Relaxed point defects in SiO2 (P3221)

Each is one defect in a periodic cell, named by the atoms that it adds and removes. Nearby atoms may have rearranged, and its site needn't be the most stable one. Unless it was free, the lattice is the bulk crystal's, which may come from another functional.

One interstitial Li atom (LiO108Si54, charge +1), loosely relaxed in r2SCAN:
163
Lattice="7.3862 -4.2644 -10.8389 0 8.5289 -10.8389 7.3862 4.2644 10.8389" pbc="T T T"
O 8.758 5.421 -17.432
O 5.707 3.652 -16.914
Si 6.226 2.267 -16.267
O 7.69 2.507 -15.638
O 7.694 6.024 -15.091
Si 8.689 2.005 -14.47
Si 11.159 6.24 -14.45
Si 6.231 6.257 -14.453
O 8.151 0.618 -13.843
O 5.707 4.871 -13.819
O 10.63 4.864 -13.808
O 8.751 3.11 -13.292
O 6.285 7.375 -13.285
O 11.238 7.355 -13.269
Si 7.226 0.016 -12.67
Si 4.772 4.252 -12.655
Si 9.684 4.255 -12.644
O 6.297 1.145 -12.005
O 3.835 5.403 -12.017
O 8.751 5.407 -12.011
O 8.198 -0.598 -11.517
O 5.701 3.644 -11.479
O 10.621 3.645 -11.475
O 3.274 7.909 -11.493
O 8.154 7.907 -11.479
O 13.144 7.865 -11.49
Si 3.776 6.513 -10.85
Si 8.729 -1.936 -10.839
Si 6.229 2.264 -10.835
Si 11.153 2.262 -10.839
Si 13.549 6.413 -10.839
Si 8.675 6.522 -10.844
O 7.693 2.493 -10.2
O 5.216 6.749 -10.183
O 10.138 6.76 -10.198
O 7.633 -2.536 -9.765
O 5.231 1.751 -9.672
O 10.155 1.757 -9.671
O 2.721 6.034 -9.72
O 7.685 6.018 -9.671
O 12.565 5.97 -9.67
Si 6.198 -2.231 -9.016
Si 3.769 1.987 -9.031
Si 8.694 1.994 -9.034
Si 11.108 6.249 -9.016
Si 1.291 6.255 -9.03
Si 6.228 6.252 -9.022
O 8.176 0.598 -8.403
O 5.701 4.866 -8.393
O 10.596 4.87 -8.376
O 3.226 9.145 -8.408
O 8.158 9.139 -8.387
O 13.096 9.148 -8.41
O 6.327 -1.145 -7.853
O 3.832 3.105 -7.865
O 8.744 3.094 -7.852
O 1.353 7.406 -7.903
O 6.289 7.374 -7.86
O 11.221 7.386 -7.877
Si 7.256 0.015 -7.21
Si 9.669 4.245 -7.207
Si 4.764 4.255 -7.228
Si 2.303 8.533 -7.228
Si 7.225 8.521 -7.22
Si 12.151 8.531 -7.23
O 11.22 1.145 -6.577
O 6.31 1.156 -6.586
O 3.821 5.407 -6.604
O 8.738 5.402 -6.585
O 13.67 5.416 -6.599
O 6.298 9.676 -6.578
O 11.229 9.689 -6.596
O 3.238 -0.612 -6.055
O 0.765 3.649 -6.066
O 5.7 3.655 -6.055
O 3.23 7.902 -6.072
O 8.159 7.905 -6.052
O 8.183 -0.607 -6.046
O 10.612 3.638 -6.043
Si 3.772 -1.993 -5.419
Si 8.696 -1.998 -5.412
Si 1.304 2.27 -5.427
Si 6.236 2.276 -5.419
Si 11.146 2.256 -5.408
Si 3.764 6.518 -5.431
Si 8.686 6.518 -5.419
O 5.233 -1.763 -4.782
O 10.16 -1.775 -4.772
O 2.765 2.521 -4.792
O 7.699 2.502 -4.783
O 12.611 2.487 -4.766
O 5.227 6.748 -4.795
O 10.149 6.756 -4.785
O 5.229 1.778 -4.255
O 2.764 6.024 -4.263
O 7.692 6.003 -4.255
O 12.614 6.027 -4.262
O 10.155 1.747 -4.237
O 5.239 10.281 -4.241
O 10.159 10.304 -4.244
Si 3.768 2.028 -3.63
Si 8.687 1.99 -3.611
Si 13.621 1.998 -3.611
Si 6.225 6.233 -3.632
Si 11.151 6.255 -3.619
Si 8.696 10.525 -3.609
O 3.228 0.644 -2.987
O 8.158 0.607 -2.974
O 5.692 4.855 -2.988
O 10.627 4.87 -2.978
O 8.17 9.148 -2.961
O 13.12 0.612 -2.937
O 6.304 7.347 -2.464
O 11.22 7.371 -2.452
O 3.814 3.117 -2.436
O 8.748 3.107 -2.446
O 13.691 3.103 -2.431
O 8.759 11.652 -2.429
Si 2.353 -0.011 -1.823
Si 7.22 -0.005 -1.808
Si 12.155 -0.018 -1.809
Si 4.764 4.263 -1.805
Si 9.684 4.257 -1.817
Si 7.241 8.481 -1.823
O 6.287 1.144 -1.168
O 3.829 5.411 -1.169
O 8.755 5.402 -1.169
O 6.271 9.603 -1.169
O 1.371 1.08 -1.075
O 11.248 1.11 -1.12
O 10.619 3.629 -0.655
O 5.695 3.646 -0.638
O 8.168 7.897 -0.64
Li 0.05 0.091 -0.002
Si 6.23 2.264 -0.004
Si 11.135 2.263 0.011
Si 8.694 6.511 0.005
O 7.688 2.497 0.641
O 5.229 6.759 0.637
O 10.154 6.753 0.642
O 7.623 11.054 0.65
O 2.767 2.538 0.678
O 12.596 2.526 0.655
O 5.226 1.76 1.165
O 10.145 1.757 1.178
O 7.69 6.017 1.171
Si 3.786 2.002 1.831
Si 8.68 1.995 1.816
Si 6.226 6.251 1.805
O 10.629 4.867 2.447
O 8.135 9.147 2.43
O 5.702 4.871 2.453
O 3.844 3.104 3.003
O 8.749 3.114 2.98
O 6.282 7.375 2.968
Si 4.775 4.265 3.631
Si 9.687 4.262 3.614
Si 7.209 8.523 3.611
O 8.755 5.414 4.251
O 5.708 3.651 4.8
Si 6.234 2.262 5.428
O 7.692 2.506 6.076
O 7.698 6.03 6.591
